Relaxed structures: Fm-3m YN(100) on I-42d SiO2(001)

2 cells of YN(100) on 1 of SiO2(001), with [010] along [100]; the film is strained by +0.0% and +0.0% in the plane and +0.2% along its normal. The learned potential PET-MAD placed the film on the substrate, for up to three pairs of terminations. DFT then relaxed up to 6 Å on each side of the interface, with the rest of the substrate held and the rest of the film rigid, and the same atoms of each slab alone.

The interface (20 N, 20 O, 10 Si and 20 Y atoms), relaxed in r2SCAN+rVV10:
70
Lattice="4.8856 0 0 0 4.8856 0 0 0 53.76" pbc="T T F"
O 2.179 3.161 6.535
Si 2.685 4.274 7.422
O 4.204 4.529 7.838
O 1.787 0.417 8.282
Si 0.332 0.199 8.961
O 4.628 1.563 9.576
O 0.553 3.999 10.136
Si 0.057 2.606 10.77
O 3.629 2.931 11.637
O 1.199 1.95 11.7
Si 2.443 2.443 12.603
O 2.97 1.221 13.515
O 1.916 3.664 13.515
Si 2.443 0 14.427
O 1.221 0.527 15.34
O 3.664 4.359 15.34
Si 0 0 16.252
O 4.359 1.221 17.164
O 0.527 3.664 17.164
Si 0 2.443 18.076
O 1.243 1.956 18.979
O 3.693 2.929 19.032
Si 2.391 2.597 19.916
O 1.93 3.987 20.57
O 2.69 1.539 21.09
Si 2.056 0.21 21.721
O 0.614 0.39 22.404
O 3.01 4.672 22.98
O 4.878 2.79 23.136
Si 4.589 4.317 23.343
N 4.712 4.631 25.075
Y 4.748 2.1 25.18
Y 2.265 4.584 25.27
N 2.287 2.101 25.435
Y 2.287 2.136 27.686
N 4.733 2.161 27.722
N 2.289 4.577 27.66
Y 4.721 4.567 27.737
N 2.286 2.137 30.144
Y 4.729 2.137 30.144
Y 2.286 4.58 30.144
N 4.729 4.58 30.144
Y 2.286 2.137 32.593
N 4.729 2.137 32.593
N 2.286 4.58 32.593
Y 4.729 4.58 32.593
N 2.286 2.137 35.042
Y 4.729 2.137 35.042
Y 2.286 4.58 35.042
N 4.729 4.58 35.042
Y 2.286 2.137 37.491
N 4.729 2.137 37.491
N 2.286 4.58 37.491
Y 4.729 4.58 37.491
N 2.286 2.137 39.94
Y 4.729 2.137 39.94
Y 2.286 4.58 39.94
N 4.729 4.58 39.94
Y 2.286 2.137 42.389
N 4.729 2.137 42.389
N 2.286 4.58 42.389
Y 4.729 4.58 42.389
Y 4.731 2.136 44.841
Y 2.288 4.579 44.841
N 2.283 2.136 44.859
N 4.726 4.579 44.859
Y 2.285 2.133 47.223
N 4.726 2.134 47.186
N 2.284 4.577 47.186
Y 4.728 4.576 47.223

The strained slab of Fm-3m YN(100) alone (20 N and 20 Y atoms), relaxed in r2SCAN+rVV10:
40
Lattice="4.8856 0 0 0 4.8856 0 0 0 35.84" pbc="T T F"
N 2.291 2.145 7.015
Y 4.735 2.142 6.97
Y 2.293 4.585 6.97
N 4.733 4.587 7.015
N 4.735 2.143 9.335
N 2.292 4.586 9.335
Y 2.292 2.142 9.353
Y 4.735 4.585 9.353
N 2.292 2.144 11.8
Y 4.735 2.144 11.8
Y 2.292 4.586 11.8
N 4.735 4.586 11.8
Y 2.292 2.144 14.249
N 4.735 2.144 14.249
N 2.292 4.586 14.249
Y 4.735 4.586 14.249
N 2.292 2.144 16.698
Y 4.735 2.144 16.698
Y 2.292 4.586 16.698
N 4.735 4.586 16.698
Y 2.292 2.144 19.147
N 4.735 2.144 19.147
N 2.292 4.586 19.147
Y 4.735 4.586 19.147
N 2.292 2.144 21.596
Y 4.735 2.144 21.596
Y 2.292 4.586 21.596
N 4.735 4.586 21.596
Y 2.292 2.144 24.045
N 4.735 2.144 24.045
N 2.292 4.586 24.045
Y 4.735 4.586 24.045
N 2.289 2.143 26.514
Y 4.737 2.143 26.497
Y 2.295 4.585 26.497
N 4.732 4.586 26.514
N 4.733 2.14 28.841
N 2.29 4.583 28.841
Y 2.292 2.14 28.878
Y 4.735 4.582 28.878
